Relaxed structures from a DFT study of As substituting for Si at the Σ5 (310)[001] symmetric tilt grain boundary in fluorite NiSi2

They can include metastable forms and reference structures, such as a clean host or a free molecule. Learned potentials proposed many of the starting structures, and made any amorphous part.

A slab (1 As, 56 Ni and 111 Si atoms), relaxed in r2SCAN with the first 26 atoms held:
168
Lattice="5.3861 8.5162 0 -5.3861 8.5162 0 0 0 37.64" pbc="T T F"
Ni -0.23 6.217 18.13
Ni -0.23 14.733 18.13
Si -4.056 10.479 18.212
Si 1.33 10.479 18.212
Si -1.439 10.577 18.234
Si 3.947 10.577 18.234
Si -1.525 4.531 19.101
Si -1.525 13.046 19.101
Si 1.354 4.805 19.171
Ni -2.628 8.946 19.198
Ni 2.758 8.946 19.198
Si 1.354 13.321 19.171
Ni -4.043 7.02 19.839
Si -1.496 6.996 19.829
Ni 1.343 7.019 19.839
Si 3.89 6.996 19.829
Si 0.082 2.97 19.974
Si 0.082 11.487 19.974
Ni -2.606 5.163 21.07
Ni 2.78 5.162 21.07
Si -3.947 8.991 21.174
Si 1.439 8.991 21.174
Si -1.452 9.127 21.224
Si 3.934 9.127 21.224
Ni 0.034 2.175 22.011
Ni 0.034 10.691 22.011
Si 2.579 12.66 6.511
Si 1.392 2.602 7.259
Si -1.555 10.973 7.275
Si 0.922 11.3 7.432
As -1.023 13.369 7.496
Si -0.982 3.207 7.717
Si 0.781 4.837 8.042
Ni -0.046 1.068 8.202
Ni -0.132 9.487 8.22
Si 1.344 13.915 8.159
Si -4.041 7.826 8.759
Si -1.565 7.833 8.908
Si 1.39 7.895 8.894
Si 3.832 7.927 8.895
Ni -2.739 12.106 9.021
Ni 2.498 12.125 9.053
Ni -0.056 6.224 9.742
Si -1.477 10.35 9.824
Si -4.119 10.448 9.811
Si 1.218 10.383 9.816
Si 3.91 10.402 9.789
Ni -0.188 14.679 9.77
Si -1.452 4.541 10.555
Si 1.232 4.492 10.582
Ni -2.866 8.719 10.707
Si -1.474 13.002 10.664
Si 1.18 13.014 10.653
Ni 2.579 8.812 10.78
Si -4.224 7.035 11.433
Si -1.448 7.034 11.399
Si 1.209 7.079 11.424
Si 3.901 7.064 11.426
Ni -0.107 2.798 11.484
Ni -0.147 11.273 11.513
Ni -2.833 5.388 12.325
Ni 2.544 5.388 12.333
Si -1.501 9.598 12.343
Si -4.182 9.602 12.353
Si 1.213 9.621 12.387
Si 3.931 9.651 12.368
Si -1.48 3.678 13.12
Si 1.224 3.672 13.149
Si -1.5 12.182 13.147
Si 1.226 12.179 13.15
Ni -0.154 7.906 13.158
Ni -0.157 16.417 13.168
Si -1.51 6.243 14.017
Si 1.206 6.247 14.015
Si 3.875 6.246 14.022
Ni -2.826 10.492 14.035
Si 1.216 14.763 14.015
Ni 2.581 10.514 14.052
Ni -0.14 4.531 14.802
Ni -0.138 13.047 14.796
Si -4.188 8.79 14.862
Si -1.47 8.795 14.878
Si 1.203 8.799 14.857
Si 3.913 8.796 14.881
Si -1.458 2.858 15.709
Si 1.208 2.858 15.699
Ni -2.862 7.134 15.729
Ni 2.519 7.136 15.726
Si -1.463 11.365 15.697
Si 1.215 11.382 15.708
Ni -0.097 1.145 16.544
Si -1.501 5.406 16.485
Si 1.18 5.406 16.519
Ni -0.094 9.665 16.542
Si -1.501 13.924 16.483
Si 1.178 13.92 16.519
Ni -2.832 12.255 17.331
Ni 2.554 12.259 17.342
Si -1.474 7.995 17.39
Si 3.909 7.992 17.392
Si -4.135 7.938 17.603
Si 1.249 7.939 17.604
Si -4.002 6.657 22.082
Si 1.383 6.657 22.083
Si -1.302 6.675 22.176
Si 4.083 6.675 22.176
Si -1.335 3.992 22.709
Si 1.429 3.997 22.71
Si -1.335 12.509 22.71
Si 1.429 12.514 22.709
Ni -2.645 8.308 23.073
Ni 2.741 8.307 23.074
Ni 0.05 5.703 23.704
Si -4.002 10.022 23.745
Si 1.383 10.021 23.745
Ni 0.05 14.22 23.704
Si -1.296 10.026 23.768
Si 4.09 10.025 23.768
Si -4.013 7.401 24.64
Si 1.373 7.4 24.641
Ni -2.651 11.721 24.561
Ni 2.735 11.72 24.559
Si -1.278 7.414 24.668
Si 4.109 7.414 24.668
Ni 0.055 0.624 25.442
Si -1.29 4.853 25.392
Si 1.383 4.851 25.398
Ni 0.055 9.14 25.442
Si -1.289 13.369 25.392
Si 1.383 13.367 25.397
Si -1.313 2.315 26.279
Si 1.408 2.315 26.28
Ni -2.649 6.517 26.289
Ni 2.738 6.517 26.29
Si -1.313 10.831 26.279
Si 1.408 10.832 26.279
Ni 0.044 3.99 27.086
Si -3.962 8.266 27.103
Si -1.328 8.266 27.103
Si 1.424 8.266 27.102
Si 4.058 8.266 27.103
Ni 0.045 12.506 27.087
Ni -2.642 9.941 27.924
Ni 2.744 9.942 27.923
Si -1.293 5.67 27.982
Si 1.383 5.669 27.982
Si -1.292 14.186 27.982
Si 1.383 14.186 27.982
Ni 0.045 7.411 28.637
Ni 0.045 15.927 28.638
Si -1.333 3.156 28.884
Si 1.427 3.153 28.878
Si -1.333 11.672 28.884
Si 1.427 11.67 28.878
Ni -2.649 4.891 29.619
Ni 2.738 4.89 29.618
Si -3.996 9.033 29.714
Si -1.295 9.035 29.721
Si 1.39 9.033 29.713
Si 4.091 9.035 29.72
Ni 0.049 2.182 30.315
Ni 0.049 10.698 30.316
Si -1.155 6.488 30.467
Si 1.248 6.486 30.468
Si -1.157 15.004 30.467
Si 1.247 15.002 30.468
Ni -2.648 7.996 31.139
Ni 2.738 7.998 31.139

A slab (1 As, 56 Ni and 111 Si atoms), relaxed in r2SCAN with the first 26 atoms held:
168
Lattice="5.3861 8.5162 0 -5.3861 8.5162 0 0 0 37.64" pbc="T T F"
Ni -0.23 6.217 18.13
Ni -0.23 14.733 18.13
Si -4.056 10.479 18.212
Si 1.33 10.479 18.212
Si -1.439 10.577 18.234
Si 3.947 10.577 18.234
Si -1.525 4.531 19.101
Si -1.525 13.046 19.101
Si 1.354 4.805 19.171
Ni -2.628 8.946 19.198
Ni 2.758 8.946 19.198
Si 1.354 13.321 19.171
Ni -4.043 7.02 19.839
Si -1.496 6.996 19.829
Ni 1.343 7.019 19.839
Si 3.89 6.996 19.829
Si 0.082 2.97 19.974
Si 0.082 11.487 19.974
Ni -2.606 5.163 21.07
Ni 2.78 5.162 21.07
Si -3.947 8.991 21.174
Si 1.439 8.991 21.174
Si -1.452 9.127 21.224
Si 3.934 9.127 21.224
Ni 0.034 2.175 22.011
Ni 0.034 10.691 22.011
Si 2.604 12.493 6.351
Si 2.563 4.176 6.487
Si 1.285 2.401 7.282
Si 1.309 10.795 7.261
Si -0.958 3.154 7.636
Si -0.995 11.615 7.605
As 0.785 13.412 7.875
Si 0.844 4.877 8.043
Ni -0.108 0.983 8.237
Ni -0.13 9.48 8.233
Si -1.61 7.85 8.917
Si 1.357 7.861 8.915
Si 3.787 7.865 8.928
Ni 2.514 12.036 8.943
Si -4.038 7.883 8.968
Ni -2.814 12.03 8.995
Ni -0.076 6.196 9.724
Si -4.142 10.367 9.842
Si -1.471 10.362 9.824
Si 1.22 10.371 9.833
Si 3.894 10.378 9.795
Ni -0.091 14.736 9.801
Si -1.482 4.511 10.518
Si 1.228 4.473 10.586
Si -1.468 13.037 10.559
Si 1.22 12.992 10.585
Ni -2.808 8.769 10.812
Ni 2.556 8.778 10.79
Si -1.44 7.031 11.399
Si 1.196 7.045 11.431
Si 3.921 7.051 11.422
Ni -0.131 2.78 11.487
Si -4.178 7.055 11.46
Ni -0.116 11.305 11.504
Ni -2.813 5.369 12.304
Ni 2.557 5.377 12.316
Si -4.183 9.618 12.391
Si -1.456 9.636 12.385
Si 1.207 9.62 12.392
Si 3.916 9.632 12.377
Si -1.482 3.665 13.123
Si 1.225 3.665 13.143
Si -1.483 12.193 13.124
Ni -0.144 7.897 13.17
Si 1.237 12.185 13.15
Ni -0.153 16.421 13.181
Si -1.506 6.237 14.016
Si 1.22 6.237 14.008
Si 3.875 6.24 14.021
Si 1.223 14.752 13.998
Ni -2.814 10.512 14.055
Ni 2.573 10.504 14.062
Ni -0.134 4.528 14.799
Ni -0.133 13.049 14.799
Si -4.18 8.799 14.87
Si -1.472 8.791 14.878
Si 1.206 8.793 14.867
Si 3.912 8.792 14.888
Si -1.455 2.855 15.706
Si 1.21 2.862 15.707
Ni -2.864 7.13 15.722
Ni 2.521 7.129 15.73
Si -1.455 11.375 15.704
Si 1.209 11.379 15.708
Ni -0.096 1.147 16.548
Si -1.499 5.407 16.482
Si 1.179 5.402 16.519
Ni -0.098 9.662 16.543
Si -1.498 13.922 16.484
Si 1.18 13.92 16.519
Ni -2.831 12.258 17.337
Ni 2.555 12.258 17.337
Si -1.476 7.991 17.391
Si 3.911 7.992 17.392
Si -4.135 7.936 17.6
Si 1.251 7.937 17.602
Si -4.003 6.657 22.082
Si 1.383 6.657 22.083
Si -1.303 6.675 22.176
Si 4.083 6.675 22.176
Si -1.335 3.992 22.71
Si 1.429 3.997 22.709
Si -1.335 12.508 22.71
Si 1.429 12.514 22.71
Ni -2.646 8.308 23.074
Ni 2.74 8.308 23.073
Ni 0.05 5.703 23.704
Si -4.003 10.021 23.745
Si 1.383 10.022 23.745
Ni 0.05 14.22 23.704
Si -1.296 10.026 23.768
Si 4.09 10.026 23.768
Si -4.014 7.4 24.64
Si 1.372 7.401 24.64
Ni -2.651 11.72 24.56
Ni 2.735 11.72 24.56
Si -1.278 7.414 24.668
Si 4.108 7.414 24.668
Ni 0.054 0.624 25.442
Si -1.29 4.852 25.392
Si 1.382 4.851 25.397
Ni 0.054 9.14 25.442
Si -1.29 13.369 25.392
Si 1.383 13.367 25.397
Si -1.313 2.314 26.279
Si 1.408 2.315 26.279
Ni -2.649 6.517 26.29
Ni 2.737 6.517 26.289
Si -1.313 10.831 26.279
Si 1.408 10.831 26.279
Ni 0.044 3.989 27.086
Si -3.963 8.265 27.103
Si -1.329 8.266 27.103
Si 1.424 8.266 27.102
Si 4.057 8.266 27.103
Ni 0.045 12.505 27.086
Ni -2.643 9.941 27.924
Ni 2.744 9.942 27.924
Si -1.293 5.67 27.982
Si 1.383 5.669 27.982
Si -1.293 14.186 27.982
Si 1.383 14.185 27.982
Ni 0.045 7.41 28.637
Ni 0.045 15.926 28.637
Si -1.333 3.156 28.884
Si 1.426 3.153 28.878
Si -1.333 11.672 28.884
Si 1.426 11.669 28.878
Ni -2.649 4.89 29.619
Ni 2.737 4.89 29.618
Si -3.996 9.032 29.714
Si -1.296 9.034 29.72
Si 1.389 9.033 29.714
Si 4.09 9.035 29.72
Ni 0.049 2.181 30.316
Ni 0.049 10.698 30.315
Si -1.155 6.488 30.467
Si 1.248 6.486 30.468
Si -1.157 15.004 30.467
Si 1.246 15.002 30.468
Ni -2.648 7.995 31.139
Ni 2.738 7.998 31.139

A slab (1 As, 56 Ni and 111 Si atoms), relaxed in r2SCAN with the first 26 atoms held:
168
Lattice="5.3861 8.5162 0 -5.3861 8.5162 0 0 0 37.64" pbc="T T F"
Ni -0.23 6.217 18.13
Ni -0.23 14.733 18.13
Si -4.056 10.479 18.212
Si 1.33 10.479 18.212
Si -1.439 10.577 18.234
Si 3.947 10.577 18.234
Si -1.525 4.531 19.101
Si -1.525 13.046 19.101
Si 1.354 4.805 19.171
Ni -2.628 8.946 19.198
Ni 2.758 8.946 19.198
Si 1.354 13.321 19.171
Ni -4.043 7.02 19.839
Si -1.496 6.996 19.829
Ni 1.343 7.019 19.839
Si 3.89 6.996 19.829
Si 0.082 2.97 19.974
Si 0.082 11.487 19.974
Ni -2.606 5.163 21.07
Ni 2.78 5.162 21.07
Si -3.947 8.991 21.174
Si 1.439 8.991 21.174
Si -1.452 9.127 21.224
Si 3.934 9.127 21.224
Ni 0.034 2.175 22.011
Ni 0.034 10.691 22.011
Si 2.557 4.206 6.507
Si 2.555 12.727 6.507
Si 1.26 2.431 7.278
Si 1.261 10.948 7.276
Si -0.975 3.219 7.649
Si -0.971 11.74 7.652
Si 0.85 4.912 8.059
Si 0.854 13.434 8.06
Ni -0.114 0.995 8.221
Ni -0.113 9.512 8.22
Si -4.032 7.878 8.911
Si -1.597 7.872 8.908
Si 1.354 7.879 8.91
Si 3.788 7.871 8.908
Ni -2.831 12.038 9.003
Ni 2.554 12.039 9.003
Ni -0.074 6.219 9.737
Ni -0.074 14.736 9.739
Si -4.156 10.374 9.834
Si -1.476 10.366 9.805
Si 1.23 10.375 9.834
Si 3.909 10.366 9.805
Si -1.466 4.525 10.547
Si -1.466 13.041 10.548
Si 1.226 4.482 10.593
Si 1.226 12.999 10.594
Ni -2.823 8.769 10.792
Ni 2.563 8.769 10.791
Si -1.447 7.043 11.399
Si 3.938 7.043 11.4
Si -4.187 7.051 11.441
Si 1.199 7.051 11.44
Ni -0.121 2.787 11.505
Ni -0.12 11.303 11.505
Ni -2.818 5.379 12.316
Ni 2.567 5.379 12.316
Si -4.18 9.617 12.386
Si -1.466 9.634 12.374
Si 1.207 9.617 12.386
Si 3.92 9.634 12.374
Si -1.483 3.672 13.128
Si 1.235 3.669 13.149
Si -1.483 12.188 13.128
Si 1.235 12.186 13.149
Ni -0.15 7.904 13.173
Ni -0.151 16.42 13.173
Si -1.508 6.242 14.02
Si 1.222 6.241 14.003
Si 3.877 6.242 14.019
Si 1.223 14.758 14.003
Ni -2.815 10.507 14.057
Ni 2.571 10.507 14.057
Ni -0.132 4.533 14.8
Ni -0.132 13.05 14.798
Si -4.182 8.796 14.866
Si -1.473 8.793 14.881
Si 1.205 8.796 14.866
Si 3.913 8.793 14.881
Si -1.454 2.858 15.702
Si 1.209 2.863 15.707
Ni -2.865 7.132 15.728
Ni 2.52 7.132 15.728
Si -1.453 11.375 15.701
Si 1.209 11.38 15.706
Ni -0.097 1.147 16.544
Si -1.499 5.408 16.482
Si 1.181 5.404 16.52
Ni -0.097 9.664 16.544
Si -1.499 13.924 16.482
Si 1.181 13.921 16.518
Ni -2.829 12.257 17.335
Ni 2.555 12.258 17.336
Si -1.475 7.993 17.391
Si 3.91 7.993 17.391
Si -4.136 7.938 17.601
Si 1.25 7.938 17.601
Si -4.008 6.659 22.083
Si 1.377 6.655 22.085
Si -1.304 6.675 22.18
Si 4.08 6.676 22.18
Si -1.332 3.989 22.705
Si 1.426 4.002 22.707
Si -1.336 12.512 22.698
Si 1.427 12.516 22.719
Ni -2.643 8.308 23.074
Ni 2.732 8.307 23.069
Ni 0.044 5.701 23.71
Si -3.998 10.026 23.736
Ni 0.04 14.224 23.713
Si -1.294 10.026 23.776
Si 1.378 10.014 23.762
Si 4.088 10.023 23.757
Ni -2.65 11.741 24.539
Si -4.015 7.403 24.643
Si 1.363 7.41 24.649
Ni 2.752 11.718 24.561
Si -1.282 7.412 24.677
Si 4.086 7.419 24.678
Ni 0.053 0.626 25.42
Si -1.29 4.86 25.404
Si 1.378 4.861 25.413
Si -1.308 13.387 25.407
Si 1.398 13.373 25.382
Ni 0.043 9.126 25.469
Si 1.402 2.324 26.241
Si -1.315 2.305 26.292
Ni -2.653 6.532 26.306
Ni 2.696 6.549 26.321
Si -1.308 10.849 26.253
Si 1.413 10.817 26.27
Ni 0.046 3.995 27.107
Si -3.983 8.285 27.111
Si 4.045 8.301 27.088
Ni 0.075 12.501 27.05
Si -1.313 8.257 27.153
Si 1.349 8.26 27.205
Ni 2.717 9.947 27.934
Ni -2.644 9.978 27.879
Si -1.319 5.645 27.987
Si -1.285 14.162 27.951
Si 1.367 14.187 27.983
Si 1.41 5.712 28.093
Ni 0.003 15.928 28.618
Si 1.457 3.144 28.805
Ni -0.074 7.361 28.803
Si -1.357 3.168 28.914
Si -1.229 11.611 28.856
Si 1.452 11.72 28.872
Ni 2.877 4.741 29.6
Ni -2.656 4.959 29.685
Si -3.897 8.961 29.727
Si 4.066 9.057 29.738
Si -1.343 9.154 29.672
Si 1.52 8.881 29.822
Ni 0.114 2.196 30.3
Ni 1.621 6.586 30.338
Ni 0.171 10.629 30.285
Si 4.029 6.627 30.392
Ni -2.309 7.336 30.495
Si 1.061 14.944 30.47
Si -0.611 5.889 30.585
As 1.109 4.209 31.192

A slab (56 Ni and 112 Si atoms), relaxed in r2SCAN with the first 26 atoms held:
168
Lattice="5.3861 8.5162 0 -5.3861 8.5162 0 0 0 37.64" pbc="T T F"
Ni -0.23 6.217 18.13
Ni -0.23 14.733 18.13
Si -4.056 10.479 18.212
Si 1.33 10.479 18.212
Si -1.439 10.577 18.234
Si 3.947 10.577 18.234
Si -1.525 4.531 19.101
Si -1.525 13.046 19.101
Si 1.354 4.805 19.171
Ni -2.628 8.946 19.198
Ni 2.758 8.946 19.198
Si 1.354 13.321 19.171
Ni -4.043 7.02 19.839
Si -1.496 6.996 19.829
Ni 1.343 7.019 19.839
Si 3.89 6.996 19.829
Si 0.082 2.97 19.974
Si 0.082 11.487 19.974
Ni -2.606 5.163 21.07
Ni 2.78 5.162 21.07
Si -3.947 8.991 21.174
Si 1.439 8.991 21.174
Si -1.452 9.127 21.224
Si 3.934 9.127 21.224
Ni 0.034 2.175 22.011
Ni 0.034 10.691 22.011
Si 2.555 4.208 6.508
Si 2.556 12.725 6.508
Si 1.261 2.429 7.276
Si 1.26 10.947 7.277
Si -0.973 3.218 7.65
Si -0.973 11.737 7.651
Si 0.849 4.912 8.06
Si 0.851 13.43 8.06
Ni -0.114 0.993 8.221
Ni -0.114 9.511 8.221
Si -4.031 7.877 8.911
Si -1.597 7.871 8.908
Si 1.353 7.878 8.911
Si 3.788 7.87 8.908
Ni -2.833 12.037 9.003
Ni 2.554 12.038 9.003
Ni -0.074 6.218 9.739
Ni -0.074 14.735 9.739
Si -4.156 10.373 9.834
Si -1.477 10.365 9.805
Si 1.23 10.373 9.834
Si 3.909 10.365 9.805
Si -1.466 4.524 10.548
Si -1.466 13.04 10.548
Si 1.226 4.482 10.594
Si 1.226 12.998 10.594
Ni -2.822 8.768 10.792
Ni 2.563 8.768 10.792
Si -1.448 7.042 11.4
Si 1.199 7.05 11.441
Si 3.938 7.042 11.4
Si -4.187 7.05 11.441
Ni -0.121 2.786 11.505
Ni -0.121 11.302 11.505
Ni -2.819 5.378 12.317
Ni 2.567 5.378 12.316
Si -4.179 9.616 12.387
Si -1.466 9.633 12.374
Si 1.206 9.617 12.387
Si 3.92 9.633 12.374
Si -1.483 3.671 13.128
Si 1.235 3.669 13.149
Si -1.483 12.187 13.128
Si 1.235 12.185 13.149
Ni -0.15 7.903 13.173
Ni -0.15 16.419 13.174
Si -1.508 6.242 14.02
Si 1.223 6.241 14.003
Si 3.878 6.242 14.02
Si 1.223 14.757 14.004
Ni -2.815 10.506 14.058
Ni 2.571 10.506 14.057
Ni -0.132 4.533 14.799
Ni -0.132 13.049 14.799
Si -4.182 8.795 14.866
Si -1.473 8.792 14.881
Si 1.204 8.795 14.866
Si 3.913 8.792 14.881
Si -1.454 2.858 15.702
Si 1.209 2.863 15.707
Ni -2.866 7.132 15.729
Ni 2.521 7.132 15.728
Si -1.454 11.374 15.702
Si 1.209 11.379 15.707
Ni -0.098 1.148 16.544
Si -1.499 5.408 16.483
Si 1.181 5.404 16.519
Ni -0.097 9.663 16.544
Si -1.499 13.924 16.482
Si 1.181 13.92 16.519
Ni -2.83 12.257 17.335
Ni 2.556 12.258 17.336
Si -1.475 7.993 17.392
Si 3.911 7.993 17.391
Si -4.136 7.938 17.601
Si 1.25 7.938 17.601
Si -3.998 6.663 22.081
Si 1.375 6.653 22.086
Si -1.306 6.68 22.18
Si 4.083 6.673 22.177
Si -1.333 3.99 22.71
Si 1.426 4.001 22.719
Si -1.337 12.506 22.708
Si 1.431 12.508 22.712
Ni -2.644 8.312 23.08
Ni 2.734 8.306 23.064
Ni 0.036 5.705 23.713
Si -4.001 10.028 23.743
Si 1.381 10.019 23.747
Ni 0.057 14.216 23.694
Si -1.295 10.035 23.775
Si 4.091 10.018 23.762
Si -4.013 7.396 24.647
Si 1.362 7.414 24.641
Ni -2.652 11.737 24.57
Ni 2.745 11.708 24.564
Si -1.285 7.417 24.685
Si 4.108 7.415 24.654
Ni 0.051 0.618 25.429
Si -1.297 4.855 25.406
Si 1.376 4.865 25.416
Si -1.289 13.387 25.392
Si 1.394 13.367 25.381
Ni 0.051 9.152 25.451
Si -1.31 2.313 26.286
Si 1.404 2.304 26.263
Ni -2.664 6.517 26.322
Ni 2.734 6.554 26.277
Si -1.314 10.835 26.291
Si 1.419 10.834 26.297
Ni 0.04 3.975 27.1
Si -4.005 8.258 27.128
Si -1.313 8.257 27.121
Si 1.442 8.325 27.122
Si 4.025 8.333 27.092
Ni 0.071 12.51 27.061
Ni -2.655 9.913 27.919
Si -1.303 14.156 27.936
Si -1.288 5.67 28.001
Si 1.419 5.668 28.014
Ni 2.751 10.028 27.993
Si 1.329 14.222 28.005
Ni 0.077 7.392 28.602
Ni -0.065 15.939 28.631
Si 1.439 3.068 28.803
Si -1.255 11.577 28.856
Si 1.429 11.787 28.924
Si -1.353 3.28 28.954
Ni 2.806 4.707 29.556
Ni -2.7 5.093 29.726
Si -4.025 9 29.745
Si -1.318 8.965 29.73
Si 1.474 8.822 29.839
Si 4.066 9.088 29.782
Ni 0.146 10.575 30.257
Ni 0.07 2.3 30.374
Ni 1.458 6.462 30.378
Si 3.869 6.633 30.358
Si -0.83 6.395 30.488
Si 0.877 14.936 30.541
Ni -2.669 7.546 30.855
Si 0.936 4.304 30.992

A slab (1 As, 56 Ni and 111 Si atoms), relaxed in r2SCAN with the first 26 atoms held:
168
Lattice="5.3861 8.5162 0 -5.3861 8.5162 0 0 0 37.64" pbc="T T F"
Ni -0.23 6.217 18.13
Ni -0.23 14.733 18.13
Si -4.056 10.479 18.212
Si 1.33 10.479 18.212
Si -1.439 10.577 18.234
Si 3.947 10.577 18.234
Si -1.525 4.531 19.101
Si -1.525 13.046 19.101
Si 1.354 4.805 19.171
Ni -2.628 8.946 19.198
Ni 2.758 8.946 19.198
Si 1.354 13.321 19.171
Ni -4.043 7.02 19.839
Si -1.496 6.996 19.829
Ni 1.343 7.019 19.839
Si 3.89 6.996 19.829
Si 0.082 2.97 19.974
Si 0.082 11.487 19.974
Ni -2.606 5.163 21.07
Ni 2.78 5.162 21.07
Si -3.947 8.991 21.174
Si 1.439 8.991 21.174
Si -1.452 9.127 21.224
Si 3.934 9.127 21.224
Ni 0.034 2.175 22.011
Ni 0.034 10.691 22.011
Si 2.526 12.835 6.527
As 2.473 6.976 7.225
Si -1.574 2.52 7.315
Si 1.317 2.882 7.333
Si 0.871 11.27 7.282
Si -1.608 11.263 7.482
Si 0.935 13.583 8.111
Ni -0.067 1.122 8.152
Si 1.177 5.163 8.183
Ni -0.292 9.549 8.196
Si -4.064 7.927 8.875
Si -1.629 7.859 8.905
Si 1.106 7.908 8.92
Si 3.983 7.862 8.894
Ni 2.49 12.036 8.985
Ni -2.821 12.125 9.211
Si 1.169 10.371 9.739
Ni -0.182 6.192 9.784
Si -4.172 10.43 9.813
Si 3.906 10.435 9.774
Ni -0.017 14.75 9.805
Si -1.497 10.418 9.865
Si -1.516 4.499 10.545
Ni 2.565 8.726 10.634
Si 1.243 12.997 10.627
Si -1.403 13.064 10.621
Si 1.172 4.541 10.678
Ni -2.838 8.794 10.775
Si 1.194 7.041 11.424
Si 3.923 7.033 11.402
Si -1.491 7.05 11.439
Ni -0.156 2.792 11.5
Si -4.161 7.076 11.482
Ni -0.078 11.285 11.516
Si 1.244 9.591 12.33
Si 3.886 9.609 12.31
Ni -2.826 5.375 12.351
Ni 2.564 5.401 12.365
Si -4.203 9.63 12.376
Si -1.459 9.635 12.368
Si -1.488 3.676 13.137
Si -1.475 12.184 13.127
Si 1.222 3.671 13.155
Ni -0.132 7.909 13.161
Si 1.239 12.178 13.166
Ni -0.175 16.43 13.165
Si -1.492 6.244 14.016
Si 1.22 6.251 14.038
Si 3.876 6.252 14.047
Ni -2.816 10.504 14.046
Ni 2.581 10.485 14.031
Si 1.203 14.762 14.007
Ni -0.133 4.532 14.81
Ni -0.139 13.047 14.805
Si -4.188 8.802 14.858
Si -1.467 8.799 14.872
Si 1.209 8.794 14.861
Si 3.911 8.79 14.886
Si -1.456 2.85 15.695
Si 1.213 2.862 15.706
Ni -2.862 7.136 15.711
Si -1.461 11.371 15.704
Si 1.215 11.372 15.69
Ni 2.52 7.139 15.752
Ni -0.094 1.148 16.544
Si -1.502 5.408 16.482
Si 1.18 5.405 16.527
Ni -0.097 9.666 16.539
Si -1.501 13.922 16.49
Si 1.183 13.92 16.518
Ni -2.831 12.256 17.338
Ni 2.555 12.253 17.328
Si -1.475 7.994 17.388
Si 3.914 7.998 17.398
Si -4.135 7.938 17.597
Si 1.249 7.941 17.607
Si -4.003 6.657 22.082
Si 1.384 6.657 22.082
Si -1.303 6.674 22.176
Si 4.083 6.675 22.176
Si -1.335 3.991 22.71
Si 1.429 3.997 22.71
Si -1.336 12.508 22.71
Si 1.429 12.513 22.71
Ni -2.646 8.307 23.073
Ni 2.741 8.307 23.074
Ni 0.05 5.703 23.704
Si -4.003 10.021 23.745
Si 1.383 10.02 23.745
Ni 0.05 14.219 23.704
Si -1.296 10.025 23.768
Si 4.09 10.024 23.768
Si -4.014 7.399 24.64
Si 1.373 7.4 24.64
Ni -2.651 11.719 24.56
Ni 2.735 11.719 24.56
Si -1.278 7.413 24.667
Si 4.108 7.413 24.668
Ni 0.055 0.622 25.442
Si 1.382 4.85 25.397
Si -1.29 4.851 25.392
Ni 0.054 9.139 25.442
Si -1.29 13.368 25.392
Si 1.382 13.365 25.397
Si -1.313 2.313 26.279
Si 1.408 2.314 26.279
Ni -2.649 6.516 26.289
Ni 2.737 6.516 26.289
Si -1.313 10.829 26.279
Si 1.408 10.83 26.279
Ni 0.044 3.988 27.086
Si -3.962 8.264 27.102
Si -1.329 8.264 27.103
Si 1.424 8.264 27.102
Si 4.057 8.264 27.103
Ni 0.044 12.504 27.086
Ni -2.643 9.94 27.923
Ni 2.744 9.94 27.923
Si -1.293 5.668 27.982
Si 1.383 5.668 27.982
Si -1.293 14.184 27.982
Si 1.383 14.184 27.981
Ni 0.045 7.409 28.637
Ni 0.045 15.925 28.637
Si -1.333 3.155 28.883
Si 1.426 3.152 28.877
Si -1.333 11.67 28.884
Si 1.426 11.668 28.878
Ni -2.649 4.889 29.618
Ni 2.737 4.889 29.618
Si -3.997 9.031 29.714
Si -1.296 9.033 29.72
Si 1.39 9.032 29.713
Si 4.09 9.033 29.72
Ni 0.049 2.18 30.315
Ni 0.049 10.696 30.315
Si -1.156 6.486 30.467
Si 1.248 6.484 30.468
Si -1.157 15.003 30.467
Si 1.247 15 30.468
Ni -2.648 7.995 31.138
Ni 2.738 7.996 31.139
